Relaxed surfaces of GeS2 (P-4m2)

Miller indices refer to the conventional cell with roughly a = 3.5 Å, c = 5.9 Å. A slab's termination, or an adsorbate's site, needn't be the most stable one. Unless it was free, the lattice is the bulk crystal's, which may come from another functional.

A (001) slab (3 Ge and 6 S atoms), relaxed in r2SCAN:
9
Lattice="3.4808 0 0 0 3.4808 0 0 0 28.5334" pbc="T T F"
S 1.74 0 6.957
Ge 0 0 8.362
S 0 1.74 9.768
S 1.74 0 12.861
Ge 0 0 14.267
S 0 1.74 15.673
S 1.74 0 18.766
Ge 0 0 20.172
S 0 1.74 21.576
